Relaxed crystal structures

Li4Al3Ge3O12I (P-43n), relaxed in r2SCAN:
{"group": "P-43n", "cell": {"a": 8.725}, "sites": [["Li", "8e", 0.1898, 0.1898, 0.1898], ["Al", "6c", 0.25, 0.5, 0], ["Ge", "6d", 0.25, 0, 0.5], ["O", "24i", 0.0926, 0.3602, 0.6404], ["I", "2a", 0, 0, 0]]}

Li4Al3Si3O12Cl (P-43n), relaxed in r2SCAN:
{"group": "P-43n", "cell": {"a": 8.425}, "sites": [["Li", "8e", 0.1743, 0.1743, 0.1743], ["Al", "6c", 0.25, 0.5, 0], ["Si", "6d", 0.25, 0, 0.5], ["O", "24i", 0.1317, 0.4074, 0.1433], ["Cl", "2a", 0, 0, 0]]}

K4Al3Si3O12Cl (P-43n), relaxed in r2SCAN:
{"group": "P-43n", "cell": {"a": 9.283}, "sites": [["K", "8e", 0.1881, 0.1881, 0.1881], ["Al", "6c", 0.25, 0.5, 0], ["Si", "6d", 0.25, 0, 0.5], ["O", "24i", 0.1443, 0.4793, 0.1536], ["Cl", "2a", 0, 0, 0]]}

Na4Al3Ti3O12Cl (P-43n), relaxed in r2SCAN:
{"group": "P-43n", "cell": {"a": 9.197}, "sites": [["Na", "8e", 0.1732, 0.1732, 0.1732], ["Al", "6c", 0.25, 0.5, 0], ["Ti", "6d", 0.25, 0, 0.5], ["O", "24i", 0.1437, 0.4237, 0.139], ["Cl", "2a", 0, 0, 0]]}

Ca4Ga3Al3O13 (P-43n), relaxed in r2SCAN:
{"group": "P-43n", "cell": {"a": 8.891}, "sites": [["Ca", "8e", 0.1517, 0.1517, 0.1517], ["Al", "6c", 0.25, 0.5, 0], ["Ga", "6d", 0.25, 0, 0.5], ["O", "24i", 0.1418, 0.4041, 0.1347], ["O", "2a", 0, 0, 0]]}

Li3Al3SiCl16 (P-43n), relaxed in r2SCAN:
{"group": "P-43n", "cell": {"a": 10.788}, "sites": [["Cl", "8e", 0.8917, 0.8917, 0.8917], ["Al", "6c", 0.25, 0.5, 0], ["Li", "6d", 0.25, 0, 0.5], ["Cl", "24i", 0.1389, 0.3873, 0.1214], ["Si", "2a", 0, 0, 0]]}

Ca4Ga3Al3O12Te (P-43n), relaxed in r2SCAN:
{"group": "P-43n", "cell": {"a": 9.269}, "sites": [["Ca", "8e", 0.193, 0.193, 0.193], ["Al", "6c", 0.25, 0.5, 0], ["Ga", "6d", 0.25, 0, 0.5], ["O", "24i", 0.1529, 0.4296, 0.1465], ["Te", "2a", 0, 0, 0]]}

Na4Al3Ge3O12I (P-43n), relaxed in r2SCAN:
{"group": "P-43n", "cell": {"a": 9.173}, "sites": [["Na", "8e", 0.1929, 0.1929, 0.1929], ["Al", "6c", 0.25, 0.5, 0], ["Ge", "6d", 0.25, 0, 0.5], ["O", "24i", 0.1458, 0.4359, 0.1464], ["I", "2a", 0, 0, 0]]}

Sr4Ga3Al3O13 (P-43n), relaxed in r2SCAN:
{"group": "P-43n", "cell": {"a": 9.165}, "sites": [["Sr", "8e", 0.157, 0.157, 0.157], ["Al", "6c", 0.25, 0.5, 0], ["Ga", "6d", 0.25, 0, 0.5], ["O", "24i", 0.1482, 0.421, 0.1416], ["O", "2a", 0, 0, 0]]}

Sr4Ga3Al3O12Te (P-43n), relaxed in r2SCAN:
{"group": "P-43n", "cell": {"a": 9.507}, "sites": [["Sr", "8e", 0.202, 0.202, 0.202], ["Al", "6c", 0.25, 0.5, 0], ["Ga", "6d", 0.25, 0, 0.5], ["O", "24i", 0.1597, 0.4546, 0.1538], ["Te", "2a", 0, 0, 0]]}
